Relaxed surfaces of Ba11Bi12Au12 (P6322)

Miller indices refer to the conventional cell with roughly a = 16.9 Å, c = 9.6 Å. A slab's termination, or an adsorbate's site, needn't be the most stable one. Unless it was free, the lattice is the bulk crystal's, which may come from another functional.

A (10-10) slab (24 Au, 22 Ba and 24 Bi atoms), relaxed in r2SCAN with the first 23 atoms held:
70
Lattice="9.6116 0 0 0 16.9171 0 0 0 28.0721" pbc="T T F"
Ba 2.403 8.459 12.723
Ba 2.403 0 12.805
Au 4.736 2.833 12.804
Bi 9.573 2.781 12.798
Au 0 5.612 12.758
Bi 4.806 5.652 12.827
Ba 7.209 8.459 12.766
Bi 0 11.265 12.827
Au 4.806 11.305 12.758
Au 0.07 14.084 12.804
Bi 4.844 14.136 12.798
Bi 4.844 1.384 15.218
Ba 2.403 4.195 15.227
Ba 7.209 4.158 15.206
Bi 0 7.033 15.219
Bi 4.806 9.884 15.219
Ba 2.403 12.722 15.227
Ba 7.209 12.759 15.206
Bi 9.573 15.533 15.218
Au 0.07 1.416 15.259
Au 4.806 7.061 15.269
Au 0 9.856 15.269
Au 4.736 15.502 15.259
Au 7.319 4.113 7.472
Au 7.098 12.804 7.472
Bi 0.1 2.774 7.629
Bi 4.935 5.593 7.642
Bi 9.483 11.325 7.642
Bi 4.705 14.144 7.629
Ba 7.209 0 8.111
Ba 7.209 8.459 8.119
Ba 2.403 0 8.187
Au 4.774 2.927 8.442
Au 0.032 13.99 8.442
Au 0.067 1.654 10.178
Ba 2.373 4.356 10.241
Au 4.954 6.915 10.177
Au 9.464 10.002 10.177
Ba 2.432 12.561 10.241
Au 4.739 15.263 10.178
Bi 0.016 7.118 10.343
Bi 4.79 9.799 10.343
Bi 4.965 1.183 10.565
Ba 7.237 4.216 10.563
Ba 7.181 12.701 10.563
Bi 9.452 15.734 10.565
Bi 4.811 5.501 17.649
Bi 9.606 11.416 17.649
Ba 2.403 0 17.739
Ba 7.209 0 17.677
Bi 9.603 2.951 17.663
Ba 2.403 8.459 17.745
Ba 7.209 8.459 17.738
Bi 4.815 13.966 17.663
Au 4.762 2.591 17.763
Au 9.61 5.868 17.799
Au 4.807 11.049 17.799
Au 0.044 14.326 17.763
Au 9.586 1.088 19.738
Au 4.809 7.355 19.741
Au 9.609 9.562 19.741
Au 4.832 15.83 19.738
Ba 2.401 4.223 19.969
Ba 7.208 4.232 19.972
Ba 2.404 12.694 19.969
Ba 7.209 12.685 19.972
Bi 4.816 1.581 20.387
Bi 0.004 6.894 20.408
Bi 4.802 10.023 20.408
Bi 9.601 15.336 20.387

A (10-10) slab (24 Au, 22 Ba and 24 Bi atoms), relaxed in r2SCAN with the first 24 atoms held:
70
Lattice="9.6116 0 0 0 16.9171 0 0 0 28.1283" pbc="T T F"
Au 0.07 1.416 12.833
Bi 4.844 1.384 12.791
Ba 2.403 4.195 12.801
Ba 7.209 4.158 12.779
Bi 0 7.033 12.793
Au 4.806 7.061 12.842
Au 0 9.856 12.842
Bi 4.806 9.884 12.793
Ba 2.403 12.722 12.801
Ba 7.209 12.759 12.779
Au 4.736 15.502 12.833
Bi 9.573 15.533 12.791
Ba 7.209 0 15.224
Ba 2.403 0 15.3
Bi 0 2.845 15.262
Au 4.806 2.765 15.262
Bi 4.806 5.607 15.262
Au 0 5.664 15.262
Ba 2.403 8.459 15.262
Ba 7.209 8.459 15.262
Bi 0 11.31 15.262
Au 4.806 11.253 15.262
Bi 4.806 14.072 15.262
Au 0 14.152 15.262
Bi 4.711 1.527 7.626
Bi 0.095 15.39 7.626
Bi 9.562 6.846 7.654
Bi 4.855 10.071 7.654
Ba 2.391 4.191 8.109
Ba 2.414 12.727 8.109
Ba 7.218 4.031 8.159
Ba 7.199 12.886 8.159
Au 4.81 7.408 8.335
Au 9.608 9.509 8.335
Au 9.427 1.036 8.463
Au 4.991 15.881 8.463
Au 4.728 2.59 10.219
Au 0.01 5.803 10.241
Au 4.796 11.114 10.241
Au 0.078 14.327 10.219
Ba 2.403 0 10.282
Ba 2.403 8.459 10.303
Ba 7.209 8.459 10.316
Bi 4.82 5.531 10.407
Bi 9.597 11.386 10.407
Bi 0.019 2.915 10.451
Bi 4.787 14.002 10.451
Bi 0.013 7.198 17.645
Bi 4.793 9.719 17.645
Bi 4.735 1.249 17.69
Ba 7.196 4.222 17.67
Ba 7.222 12.695 17.67
Bi 0.071 15.669 17.69
Ba 2.397 4.122 17.84
Au 4.791 6.824 17.826
Au 0.014 10.093 17.826
Ba 2.409 12.795 17.84
Au 9.515 1.635 17.863
Au 4.903 15.282 17.863
Au 4.966 3.155 19.697
Au 9.531 5.353 19.723
Au 4.886 11.564 19.723
Au 9.451 13.762 19.697
Ba 7.209 0 19.987
Ba 2.403 8.459 19.981
Ba 7.209 8.459 19.968
Bi 9.502 2.73 20.426
Bi 4.796 5.793 20.42
Bi 0.01 11.124 20.42
Bi 4.915 14.187 20.426
